Relaxed structures: amorphous Ge37As24Te39

A learned potential made each cell by melting and quenching, and DFT then relaxed it at 0 K.

A cell of the glass, with its volume free (24 As, 37 Ge and 39 Te atoms), relaxed in r2SCAN+rVV10:
100
Lattice="14.4527 0 0 0 14.4527 0 0 0 14.4527" pbc="T T T"
Te 2.765 6.874 0.12
Te 0.39 11.1 0.29
As 7.08 12.008 0.325
Ge 13.206 4.127 0.418
Ge 9.711 0.957 0.512
Ge 10.151 6.58 0.478
As 4.646 12.232 0.614
As 12.363 1.913 0.989
As 1.151 4.042 1.066
Ge 6.275 6.922 1.168
Te 1.414 14.101 1.395
Te 9.667 8.977 1.464
Te 10.819 13.122 1.681
Ge 4.566 10.047 1.778
Te 11.825 5.485 2.196
Te 4.684 5.2 2.361
Ge 1.108 7.398 2.353
Te 6.397 1.077 2.554
As 1.343 2.003 2.552
Ge 7.598 8.125 2.827
Te 2.182 9.811 2.94
As 13.4 2.064 3.195
As 7.83 11.828 3.261
Ge 12.336 14.244 3.547
As 6.193 9.962 3.691
Te 8.486 4.076 3.786
Ge 2.899 6.486 3.935
Ge 14.028 4.817 4.241
Ge 6.32 13.569 4.234
Ge 5.992 3.256 4.269
Te 3.91 12.556 4.275
Ge 11.324 9.915 4.59
Te 13.438 12.131 4.61
Ge 7.996 6.483 4.662
Te 2.169 4.233 5.221
Te 10.568 0.85 5.251
Te 10.437 7.238 5.27
Te 14.416 7.467 5.358
Te 9.209 11.362 5.534
Ge 2.66 8.399 5.69
Te 0.324 0.81 6.328
Ge 4.035 10.722 6.251
Te 3.996 1.039 6.405
Te 12.557 4.452 6.417
Ge 6.527 0.241 6.45
Ge 11.604 12.661 6.542
Ge 7.023 2.64 6.59
Ge 12.457 1.896 6.83
Ge 4.643 5.285 6.797
Te 6.886 7.107 7.173
Ge 0.904 5.611 7.278
Te 12.106 9.981 7.291
As 9.105 3.437 7.653
Ge 9.463 7.635 7.659
Te 6.308 11.029 7.799
Te 2.147 11.623 7.95
Te 3.174 7.024 8.179
As 9.658 9.981 8.418
Ge 3.1 14.006 8.361
As 5.657 3.599 8.471
Ge 6.618 13.569 8.606
As 0.928 0.644 8.878
As 9.012 13.663 9.185
Ge 9.476 1.663 9.284
Te 1.866 3.069 9.278
Te 11.022 6.226 9.296
Te 12.104 1.566 9.389
As 7.73 4.583 9.436
Te 13.866 7.98 9.712
Ge 4.903 9.771 9.791
Ge 4.264 2.396 10.152
Te 6.663 7.805 10.164
As 4.76 14.333 10.174
Te 13.161 12.05 10.717
Ge 10.141 9.43 10.792
Te 1.779 9.043 11.053
Ge 12.516 9.562 11.309
Te 8.439 2.836 11.373
As 9.633 7.075 11.355
As 5.875 11.474 11.43
Ge 8.998 13.277 11.63
As 0.463 5.401 11.774
Te 2.543 13.292 12.011
Te 0.255 1.567 12.224
Ge 0.778 11.412 12.19
Te 10.918 0.398 12.502
As 12.677 4.618 12.502
Te 4.275 3.317 12.642
As 9.508 11.018 12.567
Ge 11.56 6.791 12.912
As 3.936 11.232 12.893
Ge 0.697 7.58 13
As 7.236 10.219 13.027
Ge 1.666 3.605 13.119
Te 7.212 14.254 13.364
As 12.965 8.717 13.606
Ge 12.441 12.654 13.771
Te 7.882 5.426 14.231
Ge 13.857 0.254 14.325
As 4.874 8.47 14.295

A cell of the glass, with its volume free (24 As, 37 Ge and 39 Te atoms), relaxed in r2SCAN+rVV10:
100
Lattice="14.3039 0 0 0 14.3039 0 0 0 14.3039" pbc="T T T"
Te 6.37 3.786 0.296
Te 9.939 4.527 0.413
Te 9.671 8.932 0.403
Ge 9.436 12.541 0.578
Ge 5.103 6.947 0.731
As 1.062 8.516 0.801
Ge 11.11 6.815 0.856
Te 13.759 0.411 1.043
Ge 7.482 6.188 1.059
Te 13.526 10.335 1.235
Ge 7.203 1.177 1.428
Te 6.848 12.444 1.577
As 3.253 5.553 1.693
Te 4.75 9.325 1.654
As 3.491 1.726 2.099
As 4.862 3.783 2.468
Te 10.989 12.383 2.905
As 14.184 5.666 3.068
Ge 12.072 6.92 3.117
As 4.12 12.484 3.136
Ge 10.793 0.769 3.426
Ge 0.498 0.611 3.464
As 7.318 10.794 3.528
As 4.974 0.436 3.713
Te 7.08 5.933 3.716
Te 11.977 4.294 3.794
As 1.925 2.533 3.897
Te 8.241 3.388 3.976
Ge 3.662 7.313 4.186
Te 1.474 8.961 4.314
Te 1.611 12.62 4.278
Te 11.848 8.968 4.707
Ge 9.137 11.832 4.813
As 5.486 11.517 5.082
Te 12.917 0.764 5.33
Ge 0.386 6.708 5.264
Te 8.843 0.173 5.388
Ge 3.364 1.173 5.477
Ge 4.903 9.068 5.653
Ge 8.95 6.774 5.947
Ge 12.85 3.462 6.237
Te 2.598 5.789 6.221
Te 4.703 3.306 6.32
Ge 8.585 4.266 6.452
Ge 12.533 7.108 6.578
Ge 3.1 13.224 6.66
Ge 1.352 10.221 6.83
Ge 9.457 10.296 6.908
Te 11.772 11.764 6.914
Te 6.883 8.061 7.135
As 10.567 2.915 7.218
Ge 10.731 0.199 7.531
As 6.923 2.868 7.727
Te 3.638 9.441 7.949
Te 7.481 12.014 7.973
Te 0.886 12.812 8.215
Te 13.999 8.597 8.296
Te 1.405 2.781 8.408
Te 9.863 6.585 8.592
As 4.928 0.109 8.815
As 5.875 4.754 8.979
Ge 12.483 10.682 9.28
Ge 8.966 13.748 9.27
Ge 11.246 3.514 9.489
As 12.829 5.433 9.594
Ge 0.356 0.653 9.7
Ge 3.592 1.938 9.912
Te 10.049 9.586 9.93
Ge 6.007 10.553 9.902
As 7.125 0.992 10.031
Te 2.123 6.214 10.026
Ge 7.971 5.508 10.071
Te 12.175 1.19 10.416
As 0.522 4.24 10.536
As 4.686 12.702 10.545
As 5.229 3.441 10.989
Ge 9.753 12.002 10.993
Te 9.216 3.414 11.129
As 11.685 6.601 11.542
As 13.106 8.65 11.727
Te 13.768 12.26 11.717
Ge 2.423 12.538 11.667
Ge 3.696 5.171 11.823
Te 3.612 9.244 11.824
Te 2.013 0.94 11.851
Te 7.463 7.289 11.939
Ge 6.421 13.749 11.926
Te 7.531 11.332 12.272
Ge 4.957 7.111 12.6
As 0.57 7.379 12.997
As 11.337 12.257 12.957
Ge 11.774 9.884 13.465
Ge 12.901 6.098 13.61
Te 2.305 4.24 13.823
Te 5.162 0.589 13.861
Te 9.382 0.808 14.185
Te 12.607 3.589 14.219
Ge 2.914 9.974 14.245
As 2.834 12.435 14.233
Ge 0.378 12.495 14.259

A cell of the glass, with its volume free (24 As, 37 Ge and 39 Te atoms), relaxed in r2SCAN+rVV10:
100
Lattice="14.3152 0 0 0 14.3152 0 0 0 14.3152" pbc="T T T"
As 5.942 2.755 0.027
Ge 8.725 0.563 0.153
Ge 8.058 3.955 0.467
Te 13.389 1.462 0.716
Ge 9.228 7.656 0.798
As 2.71 9.121 0.853
Te 6.263 13.292 0.852
As 4.289 11.317 0.973
Ge 2.201 12.718 0.951
As 4.815 6.073 1.119
Te 11.555 5.944 1.243
As 1.137 4.735 1.252
Ge 0.331 9.364 1.262
Te 6.751 8.661 1.768
Ge 11.778 13.74 1.831
Ge 4.693 3.771 1.891
Ge 11.254 2.886 2.022
Ge 8.279 10.839 1.959
Ge 3.361 7.469 2.546
Te 10.617 9.613 2.494
Te 9.544 0.667 2.785
Ge 0.494 1.302 2.916
Ge 2.553 2.801 2.867
Te 8.618 4.658 2.903
As 1.265 6.301 3.164
As 1.286 13.294 3.207
As 13.487 12.028 3.417
Ge 4.427 11.165 3.507
Ge 6.25 3.947 3.807
Te 4.312 0.785 3.857
Te 0.116 9.539 3.881
Te 6.972 11.796 4.148
As 4.044 8.903 4.443
Ge 6.623 8.704 4.515
Te 12.121 6.392 4.704
Te 13.116 1.593 4.892
Te 2.236 4.509 4.868
Ge 10.04 8.318 4.86
Ge 3.108 12.874 4.965
As 10.39 12.594 5.181
As 6.249 1.919 5.304
Te 5.897 6.066 5.342
Ge 12.748 13.314 5.474
Te 8.453 5.28 6.407
Te 11.135 10.355 6.394
Ge 13.257 6.5 7.001
As 4.895 2.977 7.097
Te 9.181 14.144 7.051
Te 1.445 7.295 7.245
As 0.307 10.642 7.283
Te 5.663 13.192 7.321
As 14.12 13.042 7.562
Ge 11.509 1.166 7.828
Te 4.436 9.576 7.812
As 3 13.53 7.76
Te 10.84 3.838 8.116
Ge 6.876 4.074 8.117
Te 0.779 2.484 8.18
Ge 13.489 4.477 8.374
As 11.731 7.842 8.424
Ge 2.447 11.131 8.445
Ge 5.6 1.192 8.684
Te 8.219 10.225 8.785
Ge 13.52 9.374 9.176
Ge 5.84 11.248 9.262
As 8.576 6.874 9.481
Ge 9.652 12.511 9.453
Te 7.852 2.088 9.623
Te 6.074 6.073 9.643
Ge 0.823 7.571 9.82
Ge 13.042 13.178 9.83
As 11.23 0.472 10.203
Te 3.752 0.401 10.277
As 10.024 5.008 10.53
As 13.903 5.48 10.588
As 11.785 6.739 10.707
Te 12.209 10.905 10.834
Ge 0.819 2.255 10.925
As 2.946 8.219 10.962
Ge 8.135 8.755 11.143
Te 2.278 10.789 11.066
Te 7.821 13.454 11.251
Te 12.48 2.476 11.366
Te 0.658 13.87 11.363
Ge 5.315 12.176 11.564
Te 3.362 4.211 11.933
Ge 6.056 3.977 12.057
Te 5.975 9.55 12.401
Te 10.008 9.206 12.95
Te 7.667 5.947 13.15
Ge 5.224 0.511 13.22
Ge 2.005 7.781 13.214
As 13.877 7.982 13.588
Ge 8.231 11.531 13.723
Te 10.18 2.846 13.778
Te 10.653 13.069 13.788
Ge 2.854 5.633 14.021
As 13.604 5.565 14.066
Te 2.689 0.733 14.197
Te 0.028 11.611 14.246

A cell of the glass, with its volume free (24 As, 37 Ge and 39 Te atoms), relaxed in r2SCAN+rVV10:
100
Lattice="14.3699 0 0 0 14.3699 0 0 0 14.3699" pbc="T T T"
Ge 10.35 10.233 0.014
As 7.896 10.171 0.072
Te 3.741 5.152 0.219
Ge 1.618 9.274 0.217
As 7.346 4.804 0.305
As 11.77 12.164 0.59
Te 1.049 1.05 0.686
Ge 10.783 3.391 0.995
Te 5.3 7.606 1.22
As 11.602 8.481 1.204
Te 6.889 2.471 1.395
Te 0.79 11.429 1.498
Te 4.812 13.692 1.5
Ge 4.767 11.09 1.701
As 9.569 7.193 1.887
Te 10.769 1.063 2.062
Te 1.02 7.524 2.087
As 7.21 11.345 2.133
Ge 5.11 4.178 2.634
Ge 2.518 14.125 2.822
Te 10.885 5.139 2.923
Te 10.624 12.077 2.987
Ge 11.445 9.626 3.4
Te 14.225 3.51 3.536
Ge 1.159 9.726 3.495
Te 3.86 1.949 3.871
Ge 7.462 9.606 3.889
Ge 3.757 10.228 3.878
As 9.482 8.172 4.191
Te 14.097 13.75 4.186
Ge 12.504 1.584 4.401
Te 7.35 0.408 4.45
Te 3.233 5.774 4.604
As 5.368 8.432 4.633
Te 7.313 5.276 4.69
Ge 2.023 3.486 4.912
As 13.454 9.488 4.953
Te 3.658 12.477 5.303
Ge 13.38 11.799 5.811
Ge 6.181 12.964 5.917
Te 8.015 11.097 5.986
Ge 9.37 4.045 6.109
Ge 5.219 4.94 6.2
As 7.467 2.05 6.463
Te 11.171 6.298 6.55
Ge 13.384 4.514 6.777
Te 12.008 1.983 7
As 5.022 2.568 7.027
Ge 1.315 0.417 7.157
Ge 5.649 8.492 7.155
Te 11.201 12.305 7.188
Te 1.443 7.089 7.309
Te 1.745 3.139 7.49
Te 0.698 11.498 7.826
Te 8.131 8.318 7.982
As 4.843 6.342 8.143
As 8.134 0.479 8.249
As 5.883 13.779 8.249
As 4.34 10.29 8.333
As 8.799 4.321 8.625
As 13.765 0.947 8.762
Ge 13.108 12.935 8.877
Ge 7.151 6.107 9.01
Te 12.417 8.807 9.1
Ge 10.733 6.155 9.251
As 6.339 11.517 9.269
As 5.295 3.32 9.396
Ge 14.347 6.978 9.359
Te 2.718 13.94 9.412
Te 13.028 4.667 9.507
Ge 7.564 2.424 9.691
Ge 3.729 1.736 10.452
Ge 3.763 9.189 10.482
Te 11.058 1.525 10.615
Te 9.356 10.989 10.714
Te 1.763 10.73 11.082
Te 3.272 6.725 11.214
Ge 0.626 0.367 11.324
Te 1.545 3.043 11.262
Ge 12.614 9.733 11.541
Te 12.915 12.351 11.49
Te 7.091 6.414 11.616
As 5.486 12.021 11.604
As 0.74 6.719 11.7
Ge 8.83 2.055 11.818
As 10.369 9.103 12.22
As 5.489 9.617 12.174
Ge 0.417 8.984 12.46
Te 11.079 5.543 12.589
Ge 7.773 11.892 12.573
Ge 12.665 1.139 12.681
Ge 5.826 4.281 12.786
Te 4.376 0.883 12.911
As 2.103 13.785 13.224
Te 8.184 0.004 13.495
Ge 9.234 3.871 13.513
Ge 2.647 2.836 13.752
Te 12.948 3.747 13.829
Ge 10.849 14.29 14.09
Ge 4.125 9.487 14.273

A cell of the glass, with its volume free (24 As, 37 Ge and 39 Te atoms), relaxed in r2SCAN+rVV10:
100
Lattice="14.3706 0 0 0 14.3706 0 0 0 14.3706" pbc="T T T"
As 1.467 3.085 0.084
Te 6.036 6.831 0.099
Te 8.169 10.532 0.153
Te 11.786 11.949 0.301
Ge 0.953 6.826 0.649
As 4.254 1.045 0.713
Te 13.395 8.626 0.776
Ge 9.33 12.792 0.811
As 12.497 4.522 1.024
Ge 6.732 1.147 1.118
As 2.715 8.549 1.145
Ge 5.243 4.636 1.31
As 11.801 2.153 1.354
Te 1.36 12.779 1.371
As 0.53 4.624 1.792
As 7.35 3.43 1.919
Te 5.015 11.016 1.879
Te 10.259 7.249 2.084
Ge 7.651 7.446 2.182
Ge 1.514 10.286 2.471
Ge 14.132 1.583 2.705
Ge 4.05 7.781 3.126
Ge 6.181 9.091 3.245
Te 3.614 5.199 3.257
Ge 9.084 13.085 3.261
As 10.569 2.683 3.43
Te 6.723 14.242 3.435
Ge 13.022 7.361 3.949
As 3.326 11.058 3.934
Te 13.079 13.649 3.951
Te 9.454 10.651 4.242
Ge 10.644 0.362 4.32
Te 7.175 5.997 4.314
Te 14.013 9.896 4.269
Te 1.962 2.107 4.413
Ge 3.196 13.754 4.41
Te 12.924 3.222 4.489
Ge 9.813 5.69 4.919
As 3.526 8.973 5.294
Te 0.844 6.81 5.518
Ge 0.886 14.156 5.509
As 5.873 9.82 5.608
Te 7.784 2.594 5.865
Te 11.064 7.84 5.861
Ge 9.484 0.655 6.517
Te 4.537 0.053 6.743
As 6.932 7.948 6.833
Ge 9.685 11.072 6.89
Te 7.785 12.991 6.949
Ge 2.452 2.539 7.069
Te 4.583 4.267 7.134
Te 0.646 4.607 7.249
Ge 9.161 4.562 7.194
Te 12.087 11.908 7.317
Te 1.874 11.147 7.497
As 3.437 7.23 7.728
Te 11.447 3.423 7.81
Te 0.124 0.357 7.991
Ge 6.182 2.28 8.134
Ge 8.559 9.219 8.215
As 10.253 1.309 8.717
As 5.461 8.057 8.801
Ge 2.066 8.937 8.891
Ge 2.772 5.168 9.072
Te 14.116 7.769 9.122
Ge 3.613 13.756 9.136
Ge 11.917 13.825 9.233
Te 10.257 7.547 9.331
As 7.298 13.869 9.435
Te 7.862 4.031 9.636
Ge 1.335 12.768 9.572
As 5.463 12.233 9.829
Ge 6.743 6.377 10.149
Ge 10.369 10.501 10.647
Te 7.65 9.912 10.733
Te 3.523 1.617 10.81
Te 9.543 13.195 10.843
Te 13.372 11.023 10.922
Te 2.956 9.663 11.23
Te 4.694 5.566 11.531
Ge 8.583 7.443 11.483
Ge 14.169 7.609 11.707
Te 11.322 2.533 11.852
Ge 5.702 3.117 11.943
As 11.934 6.515 12.011
Ge 12.274 13.169 12.1
As 0.792 4.053 12.275
Te 5.56 12.538 12.423
As 0.62 9.786 12.603
Te 14.238 0.47 12.704
As 1.619 6.294 12.685
Ge 3.707 14.307 12.895
Ge 12.814 4.414 12.965
As 1.611 12.944 13.104
Ge 10.413 10.103 13.19
As 8.352 0.258 13.798
Ge 9.97 2.127 14.047
As 4.028 3.246 14.025
Ge 11.19 7.852 13.99
Te 8.459 4.255 14.056

A cell of the glass, with its volume free (24 As, 37 Ge and 39 Te atoms), relaxed in r2SCAN+rVV10:
100
Lattice="14.4165 0 0 0 14.4165 0 0 0 14.4165" pbc="T T T"
Te 14.331 4.543 0.128
Te 7.495 9.711 0.319
Ge 8.217 0.153 0.6
As 4.196 8.27 0.558
Te 1.034 10.708 0.896
As 10.943 2.537 1.021
Te 9.279 6.107 0.979
Te 3.486 3.137 1.167
Te 4.13 13.384 1.191
As 11.826 6.494 1.496
As 2.159 7.068 1.451
Ge 0.133 0.923 1.79
As 5.735 6.728 1.842
Te 6.677 1.979 1.924
Te 9.788 12.887 1.916
Ge 1.582 13.134 1.917
Ge 1.034 3.24 2.088
Ge 8.736 8.38 2.168
Ge 11.157 8.85 2.184
Ge 3.75 5.401 2.334
Ge 10.79 0.772 2.753
Ge 5.296 0.16 3.204
Ge 8.875 3.662 3.246
Te 4.733 10.39 3.385
Ge 7.499 11.633 3.409
As 1.991 8.331 3.577
As 14.335 7.011 3.821
Te 13.064 0.398 3.877
Te 12.509 10.26 3.887
Ge 5.471 7.93 4.029
Ge 0.826 4.72 4.13
Te 1.12 12.066 4.316
Te 3.174 1.139 4.466
Te 10.97 5.315 4.523
Ge 7.891 8.181 4.532
Te 9.121 1.282 4.609
As 3.223 4.952 4.734
As 6.639 13.495 4.942
Te 6.941 4.5 4.998
As 3.44 7.302 5.365
As 13.638 3.499 5.525
Ge 8.822 6.196 5.652
Te 8.479 10.42 5.669
As 5.065 11.777 5.737
Ge 2.989 13.162 5.692
Ge 11.611 8.795 6.009
Ge 12.605 12.625 6.224
Te 14.17 7.509 6.415
Ge 3.634 2.94 6.558
Ge 1.072 2.466 6.856
Te 10.493 2.661 7.212
As 14.251 0.27 7.37
Ge 13.375 5.142 7.36
Te 10.219 13.358 7.401
Te 12.691 10.419 7.927
Te 1.961 13.299 8.084
As 6.279 1.414 8.184
Te 5.391 6.065 8.217
Te 9.355 6.805 8.162
Ge 11.106 4.841 8.451
As 5.314 13.513 8.548
Ge 10.184 11.037 8.901
Te 0.734 3.981 9.041
Ge 2.709 6.191 9.056
Te 5.988 9.466 9.105
Ge 10.873 0.887 9.283
As 4.146 2.083 9.36
Te 1.917 9.237 9.542
As 13.421 0.866 9.601
Te 7.112 11.943 9.702
As 7.994 1.124 9.976
As 13.493 12.921 10.243
Ge 6.732 5.165 10.274
As 4.129 14.35 10.596
Ge 8.489 3.448 10.789
Te 11.057 4.027 10.981
Ge 4.112 9.221 10.987
Ge 5.017 3.64 11.111
Te 11.043 12.315 11.122
As 0.071 9.704 11.325
Te 10.413 7.775 11.623
Ge 6.275 0.547 11.719
Te 2.996 5.274 11.693
Te 7.042 6.871 12.238
Te 3.949 11.392 12.386
Ge 0.114 13.368 12.446
Ge 13.957 2.762 12.479
Ge 4.493 7.333 12.626
Te 0.241 7.474 12.699
Ge 9.462 10.091 12.737
Te 1.64 1.047 12.79
Ge 1.371 11.26 12.803
As 5.783 2.476 13.151
As 8.066 3.447 13.237
Te 7.08 13.025 13.286
As 9.657 1.518 13.575
Ge 12.142 7.543 13.568
Te 12.556 13.361 14.16
Te 11.708 10.056 14.324
Ge 12.941 1.508 14.412
